Relaxed surfaces of Mg6IrSn10SbO30 (Cm)

Miller indices refer to the conventional cell with roughly a = 10.3 Å, b = 11.8 Å, c = 10.2 Å, beta = 90.3°. A slab's termination, or an adsorbate's site, needn't be the most stable one. Unless it was free, the lattice is the bulk crystal's, which may come from another functional.

A (130) slab (3 Ir, 18 Mg, 90 O, 3 Sb and 30 Sn atoms), relaxed in r2SCAN with the first 48 atoms held:
144
Lattice="10.1656 0 0 0.0488 16.5205 0 0 0 24.0579" pbc="T T F"
O 5.755 8.488 10.847
O 5.684 2.965 10.9
O 9.505 2.955 10.904
O 9.487 8.449 10.892
O 5.771 14.026 10.928
O 9.503 13.967 10.921
O 2.536 2.245 11.177
O 2.551 7.667 11.186
O 2.567 13.189 11.226
Mg 7.617 1.823 11.339
Mg 7.624 7.322 11.347
Mg 7.64 12.825 11.338
Sn 0.717 1.328 11.529
Ir 4.475 1.375 11.511
Sn 0.681 6.808 11.533
Sn 4.401 6.795 11.55
Sn 0.697 12.319 11.544
Sn 4.417 12.298 11.54
O 9.002 0.528 11.836
O 6.256 5.985 11.798
O 8.99 6.004 11.833
O 6.256 0.481 11.854
O 6.272 11.53 11.898
O 9.006 11.521 11.86
O 1.171 5.016 12.249
O 3.898 5.004 12.232
O 1.188 10.509 12.212
O 3.914 10.511 12.233
O 1.217 16.039 12.224
O 3.968 16.057 12.217
Sn 5.742 4.197 12.539
Sn 9.483 4.208 12.542
Sn 5.758 9.706 12.545
Sn 9.5 9.712 12.536
Sb 5.74 15.258 12.524
Sn 9.523 15.252 12.526
Mg 2.551 3.664 12.699
Mg 2.573 14.743 12.722
Mg 2.568 9.203 12.782
O 7.571 14.426 12.844
O 7.608 3.335 12.874
O 7.624 8.841 12.873
O 4.496 8.034 13.148
O 4.502 13.64 13.146
O 0.636 2.579 13.18
O 4.48 2.551 13.211
O 0.652 8.076 13.152
O 0.658 13.596 13.163
O 5.698 1.378 7.215
O 9.511 1.364 7.241
O 5.753 6.915 7.282
O 9.515 6.86 7.27
O 5.732 12.273 7.339
O 9.546 12.379 7.256
O 2.525 0.639 7.52
O 2.551 6.129 7.554
Mg 7.615 0.386 7.723
Mg 7.636 5.869 7.742
O 2.592 11.66 7.699
Mg 7.623 11.396 7.809
Sn 0.645 5.399 7.934
Sn 4.415 5.392 7.901
Sn 0.715 10.954 7.92
Sn 0.7 16.428 7.909
Sn 4.461 16.437 7.891
O 6.236 4.471 7.969
O 9.011 9.98 7.991
O 6.304 15.488 7.954
O 9.024 15.504 8.044
O 8.972 4.474 8.078
Ir 4.482 10.828 8.104
O 3.971 8.955 8.305
O 6.293 9.984 8.388
O 1.167 3.565 8.474
O 3.899 3.581 8.519
O 1.193 9.097 8.529
O 1.199 14.594 8.516
O 3.946 14.618 8.475
Sn 5.786 13.733 8.741
Sn 5.728 2.684 8.789
Sn 9.492 2.688 8.804
Sb 5.754 8.178 8.826
Sn 9.524 8.242 8.789
Sn 9.521 13.726 8.802
Mg 2.529 7.77 9.028
Mg 2.596 13.277 8.991
Mg 2.549 2.262 9.093
O 7.604 1.873 9.209
O 7.574 7.39 9.191
O 7.656 12.906 9.236
O 0.694 1.137 9.511
O 4.419 1.088 9.526
O 0.71 6.647 9.513
O 4.459 6.654 9.509
O 0.659 12.157 9.548
O 4.442 12.236 9.488
O 9.486 4.396 14.546
O 5.693 9.935 14.549
O 9.483 9.885 14.549
O 5.797 15.433 14.502
O 9.457 15.376 14.539
O 5.769 4.485 14.654
O 2.525 3.647 14.808
O 2.582 9.191 14.837
O 2.588 14.623 14.86
Mg 7.662 8.743 15.027
Mg 7.642 14.256 15.044
Mg 7.614 3.302 15.073
Ir 4.513 8.343 15.203
Sn 0.672 2.822 15.269
Sn 4.395 2.84 15.282
Sn 0.726 8.316 15.277
Sn 0.687 13.815 15.267
Sn 4.433 13.791 15.318
O 6.218 7.458 15.428
O 6.26 12.921 15.521
O 8.985 1.953 15.577
O 9.036 7.459 15.578
O 9.015 12.951 15.609
O 6.241 1.989 15.651
O 3.919 6.616 15.879
O 1.165 1.02 15.98
O 3.89 1.036 16.011
O 1.224 12.03 15.957
Sn 5.723 0.134 16.144
Sn 9.487 0.112 16.128
O 1.209 6.559 16.056
Sn 9.55 11.104 16.148
Sn 9.547 5.609 16.166
Sn 5.764 11.078 16.204
O 3.942 12.032 16.181
Mg 2.546 5.145 16.269
Mg 2.572 10.588 16.307
Mg 2.577 16.156 16.294
Sb 5.711 5.664 16.382
O 7.709 4.864 16.509
O 7.655 10.381 16.523
O 7.643 15.901 16.507
O 0.687 4.154 16.816
O 4.292 4.169 16.813
O 4.487 9.502 16.821
O 0.673 9.669 16.833
O 0.664 15.17 16.798
O 4.506 15.169 16.81

A (010) slab (2 Ir, 12 Mg, 60 O, 2 Sb and 20 Sn atoms), relaxed in r2SCAN:
96
Lattice="10.1656 0 0 0.0325 10.2811 0 0 0 24.2622" pbc="T T F"
O 3.921 9.788 6.92
O 8.987 0.486 6.979
O 6.223 0.49 7.066
O 4.462 7.176 7.101
O 1.208 9.815 7.093
O 2.534 2.258 7.17
O 5.703 3.044 7.225
O 9.481 3.004 7.214
O 0.68 7.287 7.155
O 7.654 8.051 7.17
Sn 5.744 8.803 7.191
Sn 0.654 1.446 7.287
Sn 4.388 1.417 7.263
Mg 7.617 1.906 7.314
Mg 2.587 8.336 7.307
Sn 9.536 8.85 7.264
O 6.278 5.659 9.041
Sb 5.697 3.785 9.089
Sn 9.507 3.782 9.107
O 1.194 4.635 9.131
O 3.936 4.667 9.115
O 9.025 5.712 9.111
Sn 0.733 6.582 9.089
Ir 4.511 6.639 9.079
O 0.711 1.973 9.23
O 4.373 2.014 9.213
O 7.541 2.892 9.157
Mg 2.544 3.242 9.214
Mg 7.638 7.098 9.156
O 2.577 7.568 9.182
O 5.69 8.354 9.169
O 9.467 8.359 9.214
O 6.236 0.523 11.052
O 8.968 0.549 11.135
Mg 7.595 1.952 11.131
O 5.729 3.225 11.051
O 9.475 3.166 11.093
O 0.621 7.137 11.11
Mg 2.558 8.321 11.101
Sn 0.667 1.393 11.194
Sn 4.379 1.368 11.182
O 2.53 2.331 11.197
O 4.545 7.08 11.159
O 7.609 7.943 11.17
Sn 5.751 8.867 11.17
Sn 9.484 8.894 11.187
O 1.179 9.743 11.199
O 3.909 9.73 11.165
O 4.528 1.94 13.103
O 7.593 2.802 13.092
Sn 5.735 3.726 13.092
Sn 9.468 3.753 13.075
O 1.162 4.603 13.063
O 3.893 4.589 13.097
O 8.984 5.689 13.127
Sn 0.683 6.534 13.068
Sn 4.395 6.509 13.08
Mg 7.611 7.093 13.132
O 2.547 7.471 13.065
O 0.605 1.997 13.152
Mg 2.541 3.18 13.161
O 6.252 5.664 13.211
O 9.491 8.306 13.169
O 5.745 8.366 13.212
O 9.45 3.218 15.048
O 0.727 7.113 15.032
O 4.39 7.155 15.049
Mg 2.56 8.383 15.048
Mg 7.622 1.958 15.106
O 2.561 2.427 15.08
O 5.673 3.213 15.093
O 7.558 8.033 15.106
O 1.21 9.776 15.132
O 3.952 9.808 15.148
O 6.261 0.518 15.221
O 9.009 0.572 15.151
Sn 0.717 1.442 15.173
Ir 4.495 1.498 15.184
Sb 5.713 8.926 15.173
Sn 9.524 8.923 15.155
Mg 7.633 7.046 16.948
Mg 2.571 3.196 16.955
Sn 9.52 3.71 16.998
Sn 0.67 6.586 16.976
Sn 4.404 6.558 16.999
O 9.497 8.144 17.048
O 5.719 8.185 17.038
O 0.664 2.146 17.107
O 7.637 2.91 17.092
Sn 5.728 3.662 17.071
O 2.55 7.398 17.092
O 4.446 2.035 17.161
O 1.192 4.675 17.169
O 6.24 5.631 17.196
O 3.905 4.648 17.343
O 9.003 5.627 17.284

A (001) slab (2 Ir, 12 Mg, 60 O, 2 Sb and 20 Sn atoms), relaxed in r2SCAN with the first 48 atoms held:
96
Lattice="7.8439 0 0 -1.1061 7.7655 0 0 0 33.3764" pbc="T T F"
O 3.317 0.842 12.324
Mg 1.243 1.432 12.327
O 0.366 3.403 12.324
Mg 6.104 4.089 12.338
O 5.156 5.943 12.325
Mg 3.188 6.62 12.338
O 0.318 0.366 13.717
O 5.205 2.987 13.679
O 2.223 5.574 13.679
Sn 3.952 1.534 14.177
Sn 0.961 4.129 14.177
O 2.013 2.32 14.259
O 6.96 4.957 14.27
Ir 5.763 6.642 14.267
O 3.926 7.59 14.27
O 2.712 0.178 15.525
Sb 0.874 1.008 15.492
O -0.206 2.71 15.525
Sn 5.765 3.636 15.526
O 4.644 5.353 15.471
Sn 2.787 6.22 15.526
O 4.458 2.206 16.034
O 1.556 4.725 16.034
O 6.387 7.361 16.051
O 1.455 1.677 17.326
Mg 3.575 1.1 17.398
Mg 0.585 3.695 17.398
O 6.371 4.327 17.396
Mg 5.442 6.272 17.407
O 3.386 6.917 17.396
O 4.479 2.17 18.768
O 1.517 4.74 18.768
O 6.348 7.317 18.797
O 2.759 0.191 19.257
Sn 0.871 1.004 19.275
O -0.2 2.759 19.257
Sn 5.756 3.616 19.268
O 4.644 5.352 19.292
Sn 2.768 6.209 19.268
Sn 3.919 1.512 20.622
O 2.031 2.341 20.581
Sn 0.944 4.093 20.622
O 6.908 4.926 20.592
O 3.903 7.534 20.592
Sn 5.783 6.665 20.675
O 0.315 0.363 21.132
O 5.202 2.951 21.119
O 2.188 5.566 21.119
O 1.575 1.815 7.333
O 6.445 4.415 7.338
O 3.462 7.003 7.338
Mg 3.456 0.973 7.455
Mg 0.476 3.558 7.455
Mg 5.339 6.153 7.471
O 4.506 2.186 8.538
O 1.529 4.769 8.538
O 6.378 7.351 8.572
Sn 0.904 1.042 9.091
Sn 5.773 3.641 9.091
Sn 2.791 6.229 9.091
O 2.768 0.179 9.214
O -0.213 2.765 9.214
O 4.647 5.355 9.225
Sn 3.946 1.539 10.457
O 2.074 2.39 10.458
Sn 0.967 4.123 10.457
O 6.945 4.978 10.476
Sn 5.816 6.703 10.509
O 3.949 7.577 10.476
O 0.342 0.394 10.948
O 5.211 2.984 10.936
O 2.22 5.579 10.936
O 3.326 0.775 22.501
O 0.299 3.403 22.501
Mg 6.078 4.079 22.452
O 5.185 5.976 22.505
Mg 3.182 6.592 22.452
Mg 1.195 1.378 22.581
O 5.061 2.978 23.731
O 2.235 5.43 23.731
O 0.314 0.362 24.086
Sn 3.896 1.484 24.398
O 2 2.305 24.38
Sn 0.92 4.066 24.398
O 6.848 5.059 24.367
O 4.043 7.493 24.367
Ir 5.785 6.668 24.594
O 2.839 0.068 25.51
O -0.333 2.821 25.51
Sn 5.672 3.592 25.523
Sn 2.756 6.122 25.523
O 4.634 5.34 25.665
Sb 0.936 1.079 25.907
O 4.529 2.177 26.22
O 1.517 4.791 26.22
O 6.273 7.229 26.254

A (20-3) slab (4 Ir, 24 Mg, 120 O, 4 Sb and 40 Sn atoms), relaxed in r2SCAN with the first 81 atoms held:
192
Lattice="11.8492 0 0 -5.9246 18.4438 0 0 0 25.3837" pbc="T T F"
O 5.925 17.89 10.643
O -2.009 17.974 10.685
O 2.009 17.974 10.685
Mg 0 5.547 10.9
Mg 3.945 5.551 10.914
Mg 7.904 5.551 10.914
O 0 11.533 11.049
O 3.935 11.545 11.046
O 7.914 11.545 11.046
Ir 0 18.38 10.957
Sn -3.945 18.41 11.085
Sn 3.945 18.41 11.085
Sn 0 9.335 11.164
Sn 3.947 9.36 11.188
Sn 7.903 9.36 11.188
Sn 5.925 12.072 11.293
Sn -1.969 12.065 11.352
Sn 1.969 12.065 11.352
Sn 1.971 3.026 11.489
Sb 5.925 2.966 11.49
Sn 9.878 3.026 11.489
O -1.959 9.846 11.523
O 1.959 9.846 11.523
O 5.925 9.859 11.489
Mg 5.925 15.845 11.607
Mg -1.93 15.894 11.627
Mg 1.93 15.894 11.627
O 0 3.464 11.845
O 3.993 3.465 11.781
O 7.856 3.465 11.781
O -1.995 13.947 12
O 1.995 13.947 12
O 5.925 13.94 11.98
O 0 16.537 12.067
O -3.971 16.605 12.114
O 3.971 16.605 12.114
O 5.925 1.278 12.503
O 1.974 1.293 12.557
O 9.875 1.293 12.557
O 0 6.003 12.827
O 4.003 5.98 12.831
O 7.846 5.98 12.831
O 0 9.004 13.281
O 3.949 9.113 13.269
O 7.9 9.113 13.269
O 5.925 11.757 13.336
O -1.961 11.764 13.375
O 1.961 11.764 13.375
O 5.925 3.736 13.476
O 2.009 3.82 13.518
O 9.84 3.82 13.518
Mg -1.979 9.84 13.747
Mg 1.979 9.84 13.747
Mg 5.925 9.837 13.734
Ir 0 4.225 13.79
Sn 3.945 4.256 13.918
Sn 7.904 4.256 13.918
O -1.99 15.835 13.879
O 1.99 15.835 13.879
O 5.925 15.822 13.883
Sn -1.978 13.649 14.022
Sn 1.978 13.649 14.022
Sn 5.925 13.625 13.997
Sn 0 16.361 14.127
Sn -3.955 16.355 14.186
Sn 3.955 16.355 14.186
Sb 0 7.255 14.323
Sn 3.953 7.315 14.322
Sn 7.896 7.315 14.322
O 0 14.148 14.323
Mg 5.925 1.69 14.441
O -3.965 14.135 14.356
O 3.965 14.135 14.356
Mg 1.93 1.74 14.461
Mg 9.919 1.74 14.461
O -1.931 7.755 14.614
O 1.931 7.755 14.614
O 5.925 7.754 14.678
O -3.93 18.236 14.834
O 0 18.229 14.813
O 3.93 18.236 14.834
O -1.973 15.8 7.112
O 1.973 15.8 7.112
O 5.925 15.82 7.274
O 5.925 3.241 7.414
O 2.092 3.346 7.459
O 9.758 3.346 7.459
O 0 0.584 7.739
O 3.977 0.605 7.782
O 7.872 0.605 7.782
Mg 5.925 1.354 7.963
Mg 2.097 1.468 8.017
Mg 9.753 1.468 8.017
O -2.145 7.061 7.989
O 2.145 7.061 7.989
O 5.925 7.136 7.958
O -4.093 13.533 8.007
O 0 13.481 7.998
O 4.093 13.533 8.007
Sn 0 7.828 8.311
Sn -1.952 14.198 8.255
Sn 1.952 14.198 8.255
Ir 5.925 14.152 8.324
Sn 5.925 4.83 8.394
Sn 1.975 4.967 8.399
Sn 9.874 4.967 8.399
Sn 4.003 7.655 8.554
Sn 7.846 7.655 8.554
Sn -1.981 17.23 8.562
Sn 1.981 17.23 8.562
Sb 5.925 17.315 8.569
O 0 5.487 8.663
O 4.035 5.485 8.753
O 7.814 5.485 8.753
Mg 0 11.715 8.927
Mg 3.968 11.69 8.922
Mg 7.882 11.69 8.922
O 3.962 9.64 9.047
O 7.887 9.64 9.047
O 0 9.768 9.12
O 0 17.446 9.141
O -4 17.542 9.057
O 4 17.542 9.057
O 5.925 12.212 9.272
O -2.019 12.303 9.261
O 2.019 12.303 9.261
O 5.925 15.43 9.654
O -2.062 15.469 9.736
O 2.062 15.469 9.736
O 1.939 1.729 9.993
O 5.925 1.693 9.996
O 9.91 1.729 9.993
O 0 7.498 10.396
O 5.925 4.707 10.503
O 1.989 4.856 10.485
O 9.86 4.856 10.485
O 4.032 7.486 10.55
O 7.818 7.486 10.55
O 0 2.39 14.847
O 3.965 2.429 14.907
O 7.884 2.429 14.907
O 0 5.512 15.322
O 3.95 5.546 15.39
O 7.899 5.546 15.39
O -1.966 10.212 15.662
O 1.966 10.212 15.662
O 5.925 10.234 15.751
O 5.925 13.348 16.076
O -1.947 13.467 16.056
O 1.947 13.467 16.056
O 0 8.088 16.211
O 3.961 8.09 16.341
O 7.889 8.09 16.341
O -3.968 16.045 16.31
O 3.968 16.045 16.31
O 0 16.056 16.274
Mg -3.919 13.993 16.445
Mg 0 14.034 16.425
Mg 3.919 13.993 16.445
O 1.974 1.75 16.686
O 5.925 1.734 16.708
O 9.875 1.75 16.686
Ir 5.925 8.354 16.685
Sn -3.959 18.023 16.835
Sn 0 18.009 16.822
Sn 3.959 18.023 16.835
Sn 0 2.383 16.902
Sn -1.951 8.489 16.866
Sn 1.951 8.489 16.866
Sn 3.948 2.329 16.977
Sn 7.901 2.329 16.977
Sn -1.925 11.539 17.138
Sn 1.925 11.539 17.138
Sb 5.925 11.556 17.239
O 0 0.157 17.334
Mg 0 5.845 17.344
Mg 3.782 5.82 17.329
Mg 8.067 5.82 17.329
O 5.925 6.602 17.313
O 3.944 0.146 17.352
O 7.905 0.146 17.352
O -3.828 12.242 17.409
O 3.828 12.242 17.409
O 0 12.283 17.427
O -1.926 6.645 17.592
O 1.926 6.645 17.592
O 3.927 3.949 17.925
O 7.922 3.949 17.925
O 0 3.962 17.908
O 5.925 9.328 18.168
O -1.904 9.905 18.279
O 1.904 9.905 18.279
